Relaxed crystal structures

Lu2Sc6N7 (Fm-3m), relaxed in r2SCAN:
{"group": "Fm-3m", "cell": {"a": 9.152}, "sites": [["Sc", "24e", 0.2567, 0, 0], ["Lu", "8c", 0.25, 0.25, 0.25], ["N", "24d", 0, 0.25, 0.25], ["N", "4b", 0.5, 0.5, 0.5]]}

Sc7O6N2 (Fm-3m), relaxed in r2SCAN:
{"group": "Fm-3m", "cell": {"a": 8.857}, "sites": [["Sc", "24d", 0, 0.25, 0.25], ["Sc", "4b", 0.5, 0.5, 0.5], ["O", "24e", 0.2618, 0, 0], ["N", "8c", 0.25, 0.25, 0.25]]}

Sc7C2O6 (Fm-3m), relaxed in r2SCAN:
{"group": "Fm-3m", "cell": {"a": 8.973}, "sites": [["Sc", "24d", 0, 0.25, 0.25], ["Sc", "4b", 0.5, 0.5, 0.5], ["O", "24e", 0.2656, 0, 0], ["C", "8c", 0.25, 0.25, 0.25]]}

Sc7O6N2 (P-1), relaxed in r2SCAN:
{"group": "P-1", "cell": {"a": 5.414, "b": 5.435, "c": 6.253, "alpha": 89.9, "beta": 106.79, "gamma": 99.82}, "sites": [["Sc", "2i", 0.5102, 0.7601, 0.1296], ["Sc", "2i", -0.0022, 0.5005, 0.2516], ["Sc", "2i", 0.486, 0.2576, 0.3713], ["Sc", "1b", 0, 0, 0.5], ["O", "2i", 0.2623, 0.3967, 0.0625], ["O", "2i", 0.7362, 0.1316, 0.1934], ["O", "2i", 0.2636, 0.8697, 0.3258], ["N", "2i", 0.7518, 0.626, 0.4354]]}

Sc7O6N2 (Cmcm), relaxed in r2SCAN:
{"group": "Cmcm", "cell": {"a": 3.082, "b": 10.366, "c": 20.9}, "sites": [["Sc", "8f", 0, 0.3575, 0.0315], ["Sc", "8f", 0, 0.0934, 0.0964], ["Sc", "8f", 0, 0.8221, 0.1632], ["Sc", "4c", 0, 0.5754, 0.25], ["O", "4a", 0, 0, 0], ["N", "8f", 0, 0.7284, 0.0672], ["O", "8f", 0, 0.4541, 0.129], ["O", "8f", 0, 0.1801, 0.1886], ["O", "4c", 0, 0.9318, 0.25]]}
